Relaxed structures: Pm-3m LaAlO3(110) on P21/m Bi2In4S9(001)

2 cells of LaAlO3(110) on 1 of Bi2In4S9(001), with [001] along [010]; the film is strained by +4.2% and +4.0% in the plane and −1.7% along its normal. The learned potential PET-MAD placed the film on the substrate, for up to three pairs of terminations. DFT then relaxed up to 6 Å on each side of the interface, with the rest of the substrate held and the rest of the film rigid, and the same atoms of each slab alone.

The interface (14 Al, 8 Bi, 16 In, 14 La, 42 O and 36 S atoms), relaxed in r2SCAN+rVV10:
130
Lattice="3.9248 0 0 0 11.127 0 0 0 64" pbc="T T F"
S 2.934 2.212 7.026
S 0.987 8.761 7.541
In 0.974 3.622 7.908
S 2.939 5.414 8.324
Bi 0.988 0.069 8.441
In 2.947 7.975 9.141
S 2.95 10.498 10.1
S 0.979 2.996 10.384
S 0.984 7.207 10.69
In 2.941 4.548 10.769
Bi 0.981 10.96 12.815
S 2.944 5.205 13.145
S 2.944 1.674 13.16
In 0.981 6.854 13.188
S 2.944 8.853 13.537
S 0.981 10.969 15.403
In 2.944 1.841 15.753
S 0.981 3.49 15.795
S 0.981 7.021 15.78
Bi 2.944 8.863 16.126
In 0.981 4.766 17.88
S 2.944 0.719 17.999
S 2.944 6.057 18.669
S 0.981 9.226 19.522
In 0.981 0.733 19.606
S 0.981 3.285 19.993
In 2.944 4.758 21.017
Bi 2.944 8.914 21.323
S 2.944 0.433 21.498
S 0.981 6.323 21.84
S 2.944 3.588 23.299
S 0.981 9.478 23.641
Bi 0.981 0.997 23.816
In 0.981 5.153 24.122
S 2.944 6.626 25.146
In 2.944 9.178 25.534
S 2.944 0.685 25.617
S 0.981 3.854 26.47
S 0.981 9.192 27.14
In 2.944 5.145 27.259
Bi 0.981 1.049 29.013
S 2.944 6.421 29.344
S 2.944 2.89 29.359
In 0.981 8.07 29.386
S 2.944 10.069 29.736
S 0.981 1.058 31.602
In 2.944 3.057 31.951
S 0.981 4.706 31.994
S 0.981 8.237 31.979
Bi 2.944 10.078 32.324
In 0.981 5.858 34.119
S 2.943 2.243 34.315
S 2.944 7.149 34.868
S 0.981 10.491 35.248
In 0.981 1.849 35.88
S 0.981 4.42 36.302
Bi 2.943 9.759 36.963
In 2.943 5.802 37.232
S 2.942 1.421 37.773
S 0.981 7.526 37.797
O 2.942 4.706 39.085
O 2.942 9.864 39.24
La 0.979 3.316 40.091
Al 2.942 0.313 40.24
La 0.98 8.879 40.332
O 0.98 0.372 40.352
O 0.98 5.872 40.536
Al 2.942 5.871 40.463
O 2.942 1.979 41.2
O 2.942 7.493 41.35
O 2.942 4.606 41.729
O 2.942 10.268 41.749
O 0.979 3.075 42.83
Al 2.942 3.115 42.818
La 0.98 0.386 42.855
La 0.981 5.881 42.934
O 0.979 8.677 42.9
Al 2.942 8.716 42.892
O 2.942 1.634 44.055
O 2.942 7.199 44.094
O 2.942 4.404 44.264
O 2.942 9.968 44.289
O 0.98 0.339 45.5
Al 2.942 0.339 45.5
La 0.98 3.121 45.5
O 0.98 5.903 45.5
Al 2.942 5.903 45.5
La 0.98 8.685 45.5
O 2.942 1.73 46.812
O 2.942 4.512 46.812
O 2.942 7.294 46.812
O 2.942 10.075 46.812
La 0.98 0.339 48.123
O 0.98 3.121 48.123
Al 2.942 3.121 48.123
La 0.98 5.903 48.123
O 0.98 8.685 48.123
Al 2.942 8.685 48.123
O 2.942 1.73 49.435
O 2.942 4.512 49.435
O 2.942 7.294 49.435
O 2.942 10.075 49.435
O 0.98 0.339 50.747
Al 2.942 0.339 50.747
La 0.98 3.121 50.747
O 0.98 5.903 50.747
Al 2.942 5.903 50.747
La 0.98 8.685 50.747
O 2.944 4.367 51.938
O 2.944 9.93 51.938
O 2.943 1.617 52.172
O 2.943 7.181 52.172
La 0.975 0.411 53.364
O 0.981 3.064 53.389
Al 2.943 3.126 53.38
La 0.975 5.974 53.364
O 0.981 8.627 53.389
Al 2.943 8.69 53.38
O 2.944 4.66 54.44
O 2.944 10.224 54.44
O 2.944 1.861 54.955
O 2.944 7.425 54.955
Al 2.943 0.199 55.875
O 0.98 0.337 55.914
Al 2.943 5.763 55.875
O 0.98 5.901 55.914
La 0.979 3.346 56.059
La 0.979 8.91 56.059
O 2.942 4.295 56.983
O 2.942 9.858 56.983

The strained slab of Pm-3m LaAlO3(110) alone (14 Al, 14 La and 42 O atoms), relaxed in r2SCAN+rVV10:
70
Lattice="3.9248 0 0 0 11.127 0 0 0 30.72" pbc="T T F"
O 2.941 4.28 6.507
O 2.941 9.843 6.507
La 0.978 3.303 7.416
La 0.978 8.866 7.416
O 0.979 0.354 7.55
O 0.979 5.918 7.55
Al 2.941 0.184 7.599
Al 2.941 5.747 7.599
O 2.941 1.861 8.517
O 2.941 7.425 8.517
O 2.94 4.665 9.042
O 2.94 10.228 9.042
La 0.979 0.39 10.118
O 0.978 3.066 10.076
Al 2.941 3.12 10.097
La 0.979 5.954 10.118
O 0.978 8.629 10.076
Al 2.941 8.684 10.097
O 2.941 1.612 11.304
O 2.941 7.175 11.304
O 2.941 4.362 11.536
O 2.941 9.926 11.536
O 0.978 0.334 12.736
Al 2.941 0.334 12.736
La 0.978 3.116 12.736
O 0.978 5.897 12.736
Al 2.941 5.897 12.736
La 0.978 8.679 12.736
O 2.941 1.725 14.048
O 2.941 4.507 14.048
O 2.941 7.288 14.048
O 2.941 10.07 14.048
La 0.978 0.334 15.36
O 0.978 3.116 15.36
Al 2.941 3.116 15.36
La 0.978 5.897 15.36
O 0.978 8.679 15.36
Al 2.941 8.679 15.36
O 2.941 1.725 16.672
O 2.941 4.507 16.672
O 2.941 7.288 16.672
O 2.941 10.07 16.672
O 0.978 0.334 17.984
Al 2.941 0.334 17.984
La 0.978 3.116 17.984
O 0.978 5.897 17.984
Al 2.941 5.897 17.984
La 0.978 8.679 17.984
O 2.943 4.361 19.174
O 2.943 9.925 19.174
O 2.942 1.612 19.408
O 2.942 7.175 19.408
La 0.974 0.406 20.601
O 0.98 3.058 20.625
Al 2.942 3.121 20.617
La 0.974 5.969 20.601
O 0.98 8.622 20.625
Al 2.942 8.685 20.617
O 2.943 4.655 21.676
O 2.943 10.218 21.676
O 2.943 1.856 22.191
O 2.943 7.42 22.191
Al 2.942 0.194 23.111
Al 2.942 5.758 23.111
O 0.979 0.332 23.151
O 0.979 5.895 23.151
La 0.978 3.341 23.295
La 0.978 8.905 23.295
O 2.941 4.29 24.219
O 2.941 9.853 24.219

The interface (14 Al, 8 Bi, 16 In, 14 La, 42 O and 36 S atoms), relaxed in r2SCAN+rVV10:
130
Lattice="3.9248 0 0 0 11.127 0 0 0 64" pbc="T T F"
S 2.253 0.038 6.793
In 1.527 2.415 7.239
S 3.44 3.932 7.216
In 0.333 10.594 8.443
S 0.827 8.088 8.552
S 0.979 1.736 9.585
In 3.086 3.481 10.061
Bi 2.799 7.756 10.395
S 2.897 10.298 10.627
S 1.104 5.033 10.752
S 2.944 2.372 12.368
S 0.981 8.262 12.71
Bi 0.981 10.908 12.886
In 0.981 3.938 13.191
S 2.944 5.41 14.215
In 2.944 7.962 14.603
S 2.944 10.596 14.687
S 0.981 2.639 15.54
S 0.981 7.976 16.21
In 2.944 3.929 16.329
Bi 0.981 10.96 18.083
S 2.944 1.674 18.428
S 2.944 5.205 18.413
In 0.981 6.854 18.456
S 2.944 8.853 18.805
S 0.981 10.969 20.671
In 2.944 1.841 21.021
S 0.981 7.021 21.048
S 0.981 3.49 21.063
Bi 2.944 8.863 21.394
In 0.981 4.766 23.148
S 2.944 0.719 23.267
S 2.944 6.057 23.937
S 0.981 9.226 24.79
In 0.981 0.733 24.873
S 0.981 3.285 25.261
In 2.944 4.758 26.285
Bi 2.944 8.914 26.591
S 2.944 0.433 26.766
S 0.981 6.323 27.108
S 2.944 3.588 28.567
S 0.981 9.478 28.909
Bi 0.981 0.997 29.084
In 0.981 5.153 29.39
S 2.944 6.626 30.414
In 2.944 9.178 30.802
S 2.944 0.685 30.885
S 0.981 3.854 31.738
S 0.981 9.192 32.408
In 2.944 5.145 32.527
Bi 0.977 1.167 34.616
S 2.933 6.407 34.61
In 0.97 8.029 34.574
S 2.94 3.004 34.877
S 2.947 10.149 34.964
S 0.987 8.184 37.111
S 0.997 1.121 37.221
In 2.875 3.398 37.429
Bi 2.942 9.912 37.509
S 0.914 4.946 37.678
O 2.931 2.603 39.413
O 2.938 8.106 39.492
La 0.974 6.927 40.111
La 0.972 1.417 40.481
O 0.975 9.641 40.566
Al 2.941 3.928 40.673
Al 2.938 9.487 40.672
O 0.976 3.937 40.757
O 2.937 5.624 41.425
O 2.937 0.058 41.465
O 2.939 2.712 42.009
O 2.938 8.391 42.075
Al 2.938 6.78 43.04
O 0.976 1.15 43.094
Al 2.938 1.197 43.105
O 0.975 6.737 43.097
La 0.978 4.016 43.165
La 0.976 9.501 43.164
O 2.938 5.246 44.285
O 2.938 10.819 44.308
O 2.937 2.455 44.53
O 2.938 8.009 44.54
La 0.976 1.186 45.741
O 0.976 3.968 45.741
Al 2.938 3.968 45.741
La 0.976 6.75 45.741
O 0.976 9.532 45.741
Al 2.938 9.532 45.741
O 2.938 2.577 47.053
O 2.938 5.359 47.053
O 2.938 8.141 47.053
O 2.938 10.922 47.053
O 0.976 1.186 48.364
Al 2.938 1.186 48.364
La 0.976 3.968 48.364
O 0.976 6.75 48.364
Al 2.938 6.75 48.364
La 0.976 9.532 48.364
O 2.938 2.577 49.676
O 2.938 5.359 49.676
O 2.938 8.141 49.676
O 2.938 10.922 49.676
La 0.976 1.186 50.988
O 0.976 3.968 50.988
Al 2.938 3.968 50.988
La 0.976 6.75 50.988
O 0.976 9.532 50.988
Al 2.938 9.532 50.988
O 2.94 2.432 52.178
O 2.94 7.995 52.178
O 2.939 5.246 52.412
O 2.939 10.809 52.412
O 0.977 1.129 53.63
Al 2.939 1.192 53.621
La 0.971 4.04 53.605
O 0.977 6.692 53.63
Al 2.939 6.755 53.621
La 0.971 9.603 53.605
O 2.941 2.725 54.681
O 2.941 8.289 54.681
O 2.94 5.49 55.196
O 2.94 11.054 55.196
Al 2.939 3.828 56.116
Al 2.939 9.392 56.116
O 0.976 3.966 56.155
O 0.976 9.53 56.155
La 0.975 1.412 56.3
La 0.975 6.975 56.3
O 2.938 2.36 57.224
O 2.938 7.924 57.224

The interface (14 Al, 8 Bi, 16 In, 14 La, 42 O and 36 S atoms), relaxed in r2SCAN+rVV10:
130
Lattice="3.9248 0 0 0 11.127 0 0 0 69.12" pbc="T T F"
Bi 0.971 10.991 6.62
S 2.934 1.51 6.982
S 0.973 10.216 8.985
In 2.935 0.742 9.886
S 0.974 2.454 9.908
S 2.941 10.638 12.045
In 0.979 3.542 12.078
S 2.941 4.879 12.743
S 0.98 8.017 13.659
In 0.979 10.613 13.672
S 0.981 2.07 14.106
In 2.944 3.542 15.13
Bi 2.944 7.698 15.436
S 2.944 10.344 15.611
S 0.981 5.108 15.953
S 2.944 2.372 17.411
S 0.981 8.262 17.754
Bi 0.981 10.908 17.929
In 0.981 3.938 18.234
S 2.944 5.41 19.258
In 2.944 7.962 19.646
S 2.944 10.596 19.73
S 0.981 2.639 20.583
S 0.981 7.976 21.253
In 2.944 3.929 21.372
Bi 0.981 10.96 23.126
S 2.944 1.674 23.471
S 2.944 5.205 23.456
In 0.981 6.854 23.499
S 2.944 8.853 23.848
S 0.981 10.969 25.714
In 2.944 1.841 26.064
S 0.981 3.49 26.106
S 0.981 7.021 26.091
Bi 2.944 8.863 26.437
In 0.981 4.766 28.191
S 2.944 0.719 28.31
S 2.944 6.057 28.98
S 0.981 9.226 29.833
In 0.981 0.733 29.917
S 0.981 3.285 30.304
In 2.944 4.758 31.329
Bi 2.944 8.914 31.634
S 2.944 0.433 31.809
S 0.981 6.323 32.151
S 2.944 3.588 33.61
S 0.981 9.478 33.952
Bi 0.981 0.997 34.127
In 0.981 5.153 34.433
S 2.946 6.683 35.432
S 2.947 0.709 35.9
In 2.957 9.248 35.885
S 0.981 3.828 36.793
In 2.942 5.17 37.444
S 1.003 9.312 37.542
S 2.989 6.234 39.624
In 1.079 7.976 39.582
S 3.138 9.326 40.877
Bi 1.988 8.598 43.078
S 3.324 6.581 43.693
O 3.237 9.567 44.6
O 3.356 3.749 44.747
La 1.417 4.863 45.393
Al 3.354 7.962 45.819
O 1.375 2.231 45.895
Al 3.346 2.422 45.94
O 1.363 8.034 45.85
La 1.35 10.614 45.942
O 3.325 0.769 46.829
O 3.328 6.427 46.932
O 3.342 9.227 47.207
O 3.328 3.563 47.327
O 1.373 5.139 48.418
Al 3.338 5.13 48.355
La 1.381 7.775 48.367
O 1.371 10.741 48.396
Al 3.332 10.672 48.434
La 1.378 2.425 48.474
O 3.335 1.047 49.621
O 3.337 6.604 49.632
O 3.336 3.837 49.815
O 3.332 9.406 49.8
O 1.374 2.346 51.035
Al 3.336 2.346 51.035
La 1.374 5.128 51.035
O 1.374 7.91 51.035
Al 3.336 7.91 51.035
La 1.374 10.691 51.035
O 3.336 0.955 52.347
O 3.336 3.737 52.347
O 3.336 6.519 52.347
O 3.336 9.3 52.347
La 1.374 2.346 53.659
O 1.374 5.128 53.659
Al 3.336 5.128 53.659
La 1.374 7.91 53.659
O 1.374 10.691 53.659
Al 3.336 10.691 53.659
O 3.336 0.955 54.971
O 3.336 3.737 54.971
O 3.336 6.519 54.971
O 3.336 9.3 54.971
O 1.374 2.346 56.282
Al 3.336 2.346 56.282
La 1.374 5.128 56.282
O 1.374 7.91 56.282
Al 3.336 7.91 56.282
La 1.374 10.691 56.282
O 3.339 3.882 57.473
O 3.339 9.446 57.473
O 3.338 1.068 57.707
O 3.338 6.632 57.707
La 1.369 2.274 58.899
Al 3.338 5.122 58.916
O 1.375 5.185 58.924
La 1.369 7.838 58.899
O 1.375 10.749 58.924
Al 3.338 10.686 58.916
O 3.339 3.589 59.975
O 3.339 9.152 59.975
O 3.338 0.824 60.49
O 3.338 6.387 60.49
O 1.374 2.348 61.45
Al 3.338 2.486 61.41
O 1.374 7.912 61.45
Al 3.338 8.05 61.41
La 1.374 4.903 61.594
La 1.374 10.466 61.594
O 3.336 3.954 62.518
O 3.336 9.517 62.518
